Relaxed structures from a DFT study of these cases:
- HfCl4 adsorbed on a full inhibitor layer of trimethoxy(phenyl)silane (bound by SiPh(OMe)3 + H* → SiC8H11O2* + CH4O; 2.1 per nm²) on amorphous SiO2 with 4.1 OH per nm²
- the reaction O-H* + HfCl4 → O-HfCl3* + HCl at a full inhibitor layer of trimethoxy(phenyl)silane (bound by SiPh(OMe)3 + H* → SiC8H11O2* + CH4O; 2.1 per nm²) on amorphous SiO2 with 4.1 OH per nm²
- the reaction O-[C8H11O2Si]* + HfCl4 → O-HfCl3* + [C8H11O2Si]Cl at a full inhibitor layer of trimethoxy(phenyl)silane (bound by SiPh(OMe)3 + H* → SiC8H11O2* + CH4O; 2.1 per nm²) on amorphous SiO2 with 4.1 OH per nm²
- HfCl4 adsorbed on a full inhibitor layer of trimethoxy(phenyl)silane (bound by SiPh(OMe)3 + H* → SiC8H11O2* + CH4O; 2.1 per nm²), less one molecule per cell, on amorphous SiO2 with 4.1 OH per nm²
- the reaction O-H* + HfCl4 → O-HfCl3* + HCl at a full inhibitor layer of trimethoxy(phenyl)silane (bound by SiPh(OMe)3 + H* → SiC8H11O2* + CH4O; 2.1 per nm²), less one molecule per cell, on amorphous SiO2 with 4.1 OH per nm²
- the reaction O-[C8H11O2Si]* + HfCl4 → O-HfCl3* + [C8H11O2Si]Cl at a full inhibitor layer of trimethoxy(phenyl)silane (bound by SiPh(OMe)3 + H* → SiC8H11O2* + CH4O; 2.1 per nm²), less one molecule per cell, on amorphous SiO2 with 4.1 OH per nm²

They can include metastable forms and reference structures, such as a clean host or a free molecule. Learned potentials proposed many of the starting structures, and made any amorphous part.

A slab (C16Cl3H31HfO64Si31), relaxed in r2SCAN+rVV10 with the first 34 atoms held:
146
Lattice="12.0481 0 0 -0.1842 12.0409 0 0 0 27.5" pbc="T T F"
H 6.495 8.504 6
H 1.397 2.37 6.221
H 5.891 4.253 6.189
H 11.44 11.547 6.235
O 0.269 11.591 6.618
O 0.771 2.226 6.933
O 8.161 3.645 7.092
H 10.633 4.226 7.212
Si 6.606 3.958 7.436
Si 6.571 8.685 7.449
Si 0.771 0.764 7.654
O 7.192 10.182 7.743
H 2.94 4.14 7.884
Si 9.444 3.98 8.027
O 5.941 2.668 8.148
O 7.549 7.546 8.092
O 5.076 8.57 8.086
O 2.237 0.405 8.21
O 6.488 5.182 8.481
O 9.145 0.083 8.704
O 11.695 0.874 8.784
O 9.067 5.368 8.81
O 3.884 10.753 8.875
O 9.703 2.679 8.951
Si 7.654 6.183 8.968
Si 7.948 10.878 9
Si 3.326 0.06 9.347
Si 10.2 1.178 9.301
Si 4.285 9.267 9.312
O 8.806 9.659 9.647
O 2.968 8.441 9.835
O 6.863 11.426 10.101
O 5.329 9.28 10.562
O 2.308 11.819 10.685
Si 3.02 4.297 9.326
O 3.045 5.893 9.448
O 4.47 1.161 9.657
Si 5.36 2.51 9.658
O 4.379 3.739 9.995
O 1.801 3.608 10.143
O 7.313 6.449 10.524
Si 2.862 7.018 10.559
O 6.538 2.614 10.768
O 10.344 1.099 10.902
O 1.407 6.781 11.234
Si 9.168 9.477 11.229
O 11.721 3.29 11.531
O 10.639 10.023 11.538
O 4.128 7.035 11.584
O 9.032 3.182 11.742
Si 1.287 3.318 11.653
Si 7.082 11.505 11.707
O 8.991 7.964 11.753
Si 10.444 2.375 11.909
Si 4.971 8.401 11.924
Si 7.601 2.444 11.976
Si 7.66 7.06 11.974
Si 1.982 0.286 12.129
O 7.953 0.87 12.055
O 8.129 10.351 12.111
O 1.945 1.925 12.206
O 0.293 11.823 12.343
O 6.397 7.937 12.527
O 1.687 4.582 12.63
Si 1.161 6.131 12.699
O 5.824 11.36 12.709
Si 11.386 10.633 12.835
O 3.988 9.264 12.867
O 7.967 5.913 13.057
O 11.686 6.162 13.264
O 2.705 11.607 13.265
O 10.737 1.851 13.395
O 7.046 2.823 13.447
O 0.211 9.387 13.388
H 4.795 5.432 13.571
O 1.92 7.192 13.685
O 10.342 11.291 13.911
Si 3.356 10.283 13.958
Si 1.136 8.474 14.356
H 7.939 10.354 14.379
Si 5.925 11.35 14.368
Si 10.278 0.766 14.506
Si 8.57 5.64 14.532
O 9.252 4.168 14.556
H 3.392 5.085 14.613
C 4.47 5.218 14.59
O 8.731 1.113 14.825
Si 7.34 1.952 14.81
Si 11.304 6.465 14.834
O 6.182 0.828 14.893
H 1.25 2.723 14.856
H 4.951 4.297 14.932
O 9.72 6.739 14.903
O 2.285 9.475 14.89
O 7.118 10.397 14.878
O 4.53 10.771 14.93
H 3.011 2.784 15.073
H 10.042 4.089 15.106
O 4.796 6.328 15.439
O 0.093 7.756 15.383
C 2.054 2.792 15.594
O 7.417 5.755 15.642
O 11.67 5.131 15.682
O 11.203 0.891 15.819
O 7.16 2.919 16.079
H 11.15 1.705 16.345
H 1.998 1.924 16.256
O 1.965 4.003 16.355
Si 6.099 6.292 16.394
H 4.274 8.553 16.821
Si 0.532 4.538 16.914
H 2.423 6.799 17.045
C 6.304 7.928 17.185
C 5.226 8.818 17.269
O 11.672 3.279 17.444
O 5.862 5.058 17.549
H 8.398 7.66 17.636
C 7.543 8.323 17.708
C 1.806 6.839 17.94
C 5.373 10.054 17.883
H 4.535 10.741 17.925
Hf 7.242 3.281 17.953
H 3.907 4.722 18.183
C 0.848 5.842 18.172
H 0.121 1.478 18.331
C 7.69 9.565 18.311
Cl 8.769 1.534 18.411
H 4.497 6.393 18.402
C 6.603 10.426 18.41
C 4.758 5.338 18.464
C 0.045 2.532 18.6
H 2.722 8.646 18.65
H 8.656 9.867 18.698
Cl 8.658 4.965 18.848
C 1.98 7.88 18.841
H 6.721 11.396 18.878
H 1.016 2.878 18.965
Cl 5.45 2.301 19.119
C 0.072 5.921 19.334
H 11.344 2.648 19.382
H 5.08 5.113 19.478
H 11.361 5.173 19.528
C 1.2 7.941 19.991
C 0.248 6.96 20.239
H 1.335 8.756 20.692
H 11.685 7.007 21.132

A slab (C16H32O64Si31), relaxed in r2SCAN+rVV10 with the first 34 atoms held:
143
Lattice="12.0481 0 0 -0.1842 12.0409 0 0 0 30" pbc="T T F"
H 6.495 8.504 6
H 1.397 2.37 6.221
H 5.891 4.253 6.189
H 11.44 11.547 6.235
O 0.269 11.591 6.618
O 0.771 2.226 6.933
O 8.161 3.645 7.092
H 10.633 4.226 7.212
Si 6.606 3.958 7.436
Si 6.571 8.685 7.449
Si 0.771 0.764 7.654
O 7.192 10.182 7.744
H 2.94 4.14 7.884
Si 9.444 3.98 8.027
O 5.941 2.668 8.148
O 7.549 7.546 8.092
O 5.076 8.57 8.086
O 2.237 0.405 8.21
O 6.488 5.182 8.481
O 9.145 0.083 8.704
O 11.695 0.874 8.784
O 9.067 5.368 8.81
O 3.884 10.753 8.875
O 9.703 2.679 8.951
Si 7.654 6.183 8.968
Si 7.948 10.878 9.001
Si 3.326 0.06 9.346
Si 10.2 1.178 9.301
Si 4.285 9.267 9.312
O 8.806 9.659 9.647
O 2.968 8.441 9.835
O 6.863 11.426 10.101
O 5.329 9.28 10.562
O 2.308 11.819 10.685
Si 3 4.29 9.332
O 2.986 5.885 9.476
O 4.471 1.163 9.66
Si 5.359 2.516 9.662
O 4.373 3.744 9.99
O 1.789 3.576 10.143
O 7.328 6.445 10.529
Si 2.844 7.025 10.58
O 6.537 2.623 10.783
O 10.348 1.106 10.905
Si 9.201 9.481 11.213
O 1.404 6.816 11.302
O 10.678 10.037 11.472
O 11.735 3.278 11.594
O 4.138 7.023 11.576
Si 1.305 3.317 11.674
O 9.02 7.972 11.731
Si 7.097 11.486 11.703
O 9.039 3.171 11.798
Si 10.454 2.356 11.945
Si 4.977 8.391 11.913
Si 7.6 2.435 11.993
Si 7.685 7.076 11.969
Si 2.014 0.29 12.138
O 7.944 0.859 12.059
O 8.164 10.35 12.104
O 1.971 1.925 12.215
O 0.336 11.808 12.396
O 6.413 7.953 12.513
O 1.75 4.591 12.609
O 5.847 11.299 12.709
Si 1.198 6.123 12.762
Si 11.406 10.601 12.802
O 3.979 9.242 12.853
O 8.026 5.972 13.083
O 2.79 11.638 13.249
O 0.209 9.328 13.324
O 10.716 1.801 13.426
O 11.751 6.098 13.397
O 7.04 2.774 13.478
O 1.962 7.194 13.738
O 10.309 11.225 13.842
Si 3.374 10.283 13.939
H 4.97 4.422 13.982
Si 1.149 8.492 14.349
H 7.915 10.214 14.267
Si 5.946 11.274 14.362
Si 10.262 0.676 14.5
H 4.407 6.032 14.49
Si 8.467 5.954 14.649
O 8.72 1.062 14.848
Si 7.317 1.86 14.817
C 4.482 4.981 14.783
O 6.154 0.752 14.898
H 1.415 1.411 14.903
H 3.475 4.594 14.945
Si 11.314 6.53 14.926
O 9.755 6.924 14.877
O 2.255 9.545 14.85
O 7.184 10.379 14.872
O 4.565 10.683 14.931
O 8.959 4.487 15.086
H 2.964 2.242 15.181
O 0.126 7.835 15.42
C 1.937 2.127 15.534
O 1.279 3.391 15.453
O 7.248 6.534 15.535
H 8.369 3.939 15.642
O 11.162 0.677 15.825
O 5.235 4.825 16.001
O 11.634 5.349 15.964
O 7.221 2.813 16.131
H 6.424 3.375 16.211
H 11.215 1.511 16.339
H 1.946 1.734 16.555
Si 0.397 4.107 16.603
Si 6.109 6.077 16.606
H 3.187 6.64 17.026
O 11.35 2.995 17.128
C 5.138 7.563 17.083
H 6.9 8.805 17.227
C 3.75 7.536 17.266
C 5.831 8.739 17.403
H 3.156 3.506 17.531
H 9.723 4.167 17.678
C 3.078 8.645 17.763
O 6.824 5.349 17.883
H 2.001 8.612 17.881
C 5.162 9.841 17.917
C 10.295 3.31 18.04
C 1.432 4.716 18.009
H 9.633 2.447 18.097
C 3.784 9.793 18.099
C 2.727 4.224 18.221
H 8.56 6.455 18.208
H 5.711 10.745 18.152
H 3.259 10.659 18.485
H -0.05 6.102 18.747
C 7.706 6.04 18.755
C 0.939 5.679 18.901
H 10.703 3.524 19.031
C 3.501 4.673 19.284
H 7.191 6.855 19.272
H 4.511 4.301 19.409
H 8.075 5.328 19.494
C 1.707 6.125 19.969
C 2.988 5.62 20.162
H 1.314 6.878 20.642
H 3.594 5.981 20.985

A slab (C16Cl4H32HfO64Si31), relaxed in r2SCAN+rVV10 with the first 34 atoms held:
148
Lattice="12.0481 0 0 -0.1842 12.0409 0 0 0 27.5" pbc="T T F"
H 6.495 8.504 6
H 1.397 2.37 6.221
H 5.891 4.253 6.189
H 11.44 11.547 6.235
O 0.269 11.591 6.618
O 0.771 2.226 6.933
O 8.161 3.645 7.092
H 10.633 4.226 7.212
Si 6.606 3.958 7.436
Si 6.571 8.685 7.449
Si 0.771 0.764 7.654
O 7.192 10.182 7.743
H 2.94 4.14 7.884
Si 9.444 3.98 8.027
O 5.941 2.668 8.148
O 7.549 7.546 8.092
O 5.076 8.57 8.086
O 2.237 0.405 8.21
O 6.488 5.182 8.481
O 9.145 0.083 8.704
O 11.695 0.874 8.784
O 9.067 5.368 8.81
O 3.884 10.753 8.875
O 9.703 2.679 8.951
Si 7.654 6.183 8.968
Si 7.948 10.878 9
Si 3.326 0.06 9.347
Si 10.2 1.178 9.301
Si 4.285 9.267 9.312
O 8.806 9.659 9.647
O 2.968 8.441 9.835
O 6.863 11.426 10.101
O 5.329 9.28 10.562
O 2.308 11.819 10.685
Si 3 4.296 9.337
O 2.956 5.889 9.514
O 4.47 1.17 9.665
Si 5.365 2.523 9.673
O 4.381 3.758 9.984
O 1.8 3.568 10.151
O 7.285 6.46 10.512
Si 2.828 7.037 10.613
O 6.523 2.647 10.825
O 10.38 1.115 10.897
Si 9.199 9.464 11.21
O 1.412 6.821 11.387
O 10.703 9.957 11.449
O 11.741 3.315 11.592
O 4.124 7.05 11.606
Si 1.31 3.317 11.679
O 8.996 7.953 11.718
Si 7.126 11.503 11.705
O 9.062 3.188 11.786
Si 10.475 2.369 11.93
Si 7.647 7.083 11.95
Si 4.975 8.413 11.923
O 8 0.875 11.982
Si 7.63 2.441 12.002
Si 2.012 0.287 12.134
O 8.189 10.363 12.099
O 1.948 1.914 12.215
O 0.35 11.758 12.352
O 6.408 7.982 12.518
O 1.779 4.569 12.635
Si 1.237 6.094 12.843
Si 11.465 10.52 12.754
O 5.901 11.388 12.759
O 4.012 9.287 12.876
O 7.916 5.936 13.037
O 0.307 9.259 13.251
O 2.792 11.657 13.251
O 10.772 1.77 13.388
O 7.159 2.717 13.536
O 11.819 6.003 13.548
H 5.34 5.228 13.797
O 1.998 7.17 13.82
O 10.406 11.12 13.832
H 3.803 2.297 13.996
Si 3.404 10.329 13.956
Si 10.388 0.595 14.431
H 3.697 4.897 14.401
Si 1.212 8.504 14.357
Si 5.992 11.318 14.413
Si 8.528 5.925 14.537
H 8.013 10.333 14.513
C 4.628 5.423 14.604
O 9.698 7.063 14.618
O 8.809 0.818 14.709
H 4.418 6.495 14.653
O 9.28 4.524 14.792
Si 7.521 1.79 14.85
Si 11.206 6.599 14.941
O 2.297 9.566 14.868
O 7.133 10.292 14.901
O 6.284 0.768 15.029
O 4.579 10.767 14.953
C 3.624 2.244 15.068
O 2.364 2.89 15.325
H 3.583 1.202 15.381
H 8.909 3.891 15.435
O 0.11 7.915 15.421
H 4.433 2.751 15.593
O 7.398 6.29 15.623
O 11.318 0.68 15.732
O 5.144 4.934 15.847
H 11.712 1.54 15.979
O 7.83 2.698 16.141
O 11.34 5.813 16.339
H 6.357 8.748 16.419
H 7.232 3.282 16.665
Si 6.267 5.773 16.669
O 0.278 2.902 16.821
Si 1.871 3.229 16.823
Cl 2.215 5.288 17.149
C 5.887 8.5 17.363
O 6.869 4.58 17.644
Hf -0.014 7.075 17.713
C 5.698 7.162 17.723
H 10.818 3.864 17.837
H 5.64 10.557 17.929
H 1.454 0.617 18.049
H 10.832 2.082 17.957
C 11.446 2.984 17.953
H 8.828 5.246 17.952
Cl 10.16 8.431 17.972
Cl 1.813 8.54 17.978
C 2.786 2.321 18.133
C 5.501 9.523 18.222
H 4.328 3.8 18.414
C 2.354 1.036 18.49
C 7.979 4.846 18.515
C 3.965 2.819 18.698
H -0.042 3.051 18.886
H 8.266 3.904 18.98
C 5.113 6.874 18.965
H 7.694 5.566 19.283
H 4.956 5.843 19.268
C 3.074 0.279 19.406
C 4.939 9.217 19.454
C 4.685 2.062 19.611
Cl 11.893 5.917 19.744
H 2.545 11.328 19.67
C 4.741 7.893 19.827
C 4.235 0.797 19.971
H 5.596 2.46 20.044
H 4.646 10.013 20.127
H 4.794 0.215 20.694
H 4.291 7.658 20.784

A slab (C8Cl3H21HfO62Si30), relaxed in r2SCAN+rVV10 with the first 34 atoms held:
125
Lattice="12.0481 0 0 -0.1842 12.0409 0 0 0 27.5" pbc="T T F"
H 6.495 8.504 6
H 1.397 2.37 6.221
H 5.891 4.253 6.189
H 11.44 11.547 6.235
O 0.269 11.591 6.618
O 0.771 2.226 6.933
O 8.161 3.645 7.092
H 10.633 4.226 7.212
Si 6.606 3.958 7.436
Si 6.571 8.685 7.449
Si 0.771 0.764 7.654
O 7.192 10.182 7.743
H 2.94 4.14 7.884
Si 9.444 3.98 8.027
O 5.941 2.668 8.148
O 7.549 7.546 8.092
O 5.076 8.57 8.086
O 2.237 0.405 8.21
O 6.488 5.182 8.481
O 9.145 0.083 8.704
O 11.695 0.874 8.784
O 9.067 5.368 8.81
O 3.884 10.753 8.875
O 9.703 2.679 8.951
Si 7.654 6.183 8.968
Si 7.948 10.878 9
Si 3.326 0.06 9.347
Si 10.2 1.178 9.301
Si 4.285 9.267 9.312
O 8.806 9.659 9.647
O 2.968 8.441 9.835
O 6.863 11.426 10.101
O 5.329 9.28 10.562
O 2.308 11.819 10.685
Si 3.003 4.296 9.332
O 2.992 5.891 9.481
O 4.472 1.166 9.663
Si 5.363 2.521 9.67
O 4.374 3.748 9.986
O 1.794 3.592 10.156
O 7.296 6.465 10.515
Si 2.848 7.028 10.587
O 6.522 2.653 10.815
O 10.36 1.104 10.9
Si 9.192 9.472 11.214
O 1.417 6.806 11.322
O 10.688 9.982 11.46
O 11.731 3.285 11.584
O 4.131 7.039 11.594
Si 1.299 3.311 11.676
O 8.995 7.963 11.737
Si 7.11 11.5 11.705
O 9.048 3.18 11.797
Si 10.457 2.356 11.934
Si 4.97 8.407 11.921
O 7.973 0.875 11.987
Si 7.61 2.442 12.004
Si 7.65 7.081 11.958
Si 2.013 0.29 12.135
O 8.181 10.368 12.106
O 1.96 1.921 12.221
O 0.335 11.791 12.332
O 6.403 7.973 12.523
O 1.722 4.569 12.649
O 5.878 11.366 12.748
Si 1.191 6.107 12.773
Si 11.469 10.547 12.752
O 3.986 9.269 12.868
O 7.934 5.929 13.036
O 0.324 9.292 13.23
O 2.762 11.634 13.264
O 10.748 1.767 13.401
O 11.723 6.101 13.366
O 7.114 2.718 13.529
O 1.948 7.146 13.786
O 10.436 11.138 13.866
H 5.064 5.07 14.028
Si 3.373 10.299 13.961
Si 1.177 8.484 14.343
Si 10.329 0.602 14.438
Si 5.953 11.302 14.403
H 7.977 10.334 14.486
Si 8.49 5.834 14.553
O 8.744 0.804 14.667
O 9.662 6.961 14.749
Si 7.452 1.774 14.835
O 9.235 4.424 14.776
H 3.505 4.681 14.787
Si 11.216 6.577 14.844
C 4.423 5.258 14.894
H 4.165 6.32 14.928
O 2.279 9.52 14.88
O 7.111 10.298 14.902
O 6.216 0.757 15.01
O 4.557 10.724 14.95
H 8.835 3.796 15.409
O 0.045 7.896 15.368
O 7.316 6.14 15.604
O 11.194 0.709 15.796
O 11.584 5.541 16.041
O 7.79 2.652 16.138
O 5.067 4.836 16.096
H 11.192 1.535 16.284
H 6.261 8.596 16.269
H 7.218 3.215 16.711
Si 6.28 5.673 16.771
C 5.897 8.427 17.275
Cl 2.478 7.101 17.386
Hf 0.307 6.33 17.628
H 5.547 10.514 17.629
O 6.962 4.512 17.726
H 9.022 4.829 17.771
C 5.836 7.13 17.793
C 5.505 9.515 18.046
C 8.169 4.769 18.454
Cl 10.864 7.851 18.541
H 8.092 5.704 19.012
H 8.325 3.942 19.145
Cl 0.389 4.541 19.101
C 5.39 6.95 19.11
C 5.06 9.32 19.347
H 5.329 5.951 19.529
C 5.008 8.037 19.882
H 4.755 10.169 19.947
H 4.662 7.885 20.898

A molecule (C8ClH11O2Si), relaxed in r2SCAN+rVV10:
23
C8ClH11O2Si
Si -0.039 1.133 -0.341
C -0.789 -1.049 1.264
C -0.593 -2.248 1.938
C 0.669 -2.829 1.972
C 1.737 -2.207 1.337
C 1.542 -1.005 0.668
C 0.277 -0.409 0.619
H -1.774 -0.599 1.246
H -1.425 -2.727 2.439
H 0.822 -3.763 2.499
H 2.723 -2.654 1.368
H 2.386 -0.518 0.192
C -1.868 3.094 -0.203
O -1.285 1.91 0.333
H -1.149 3.916 -0.189
H -2.208 2.929 -1.228
H -2.721 3.354 0.422
C 0.45 0.244 -2.837
O -0.418 0.868 -1.901
H 0.718 -0.765 -2.51
H -0.076 0.179 -3.788
H 1.362 0.831 -2.973
Cl 1.658 2.314 -0.327
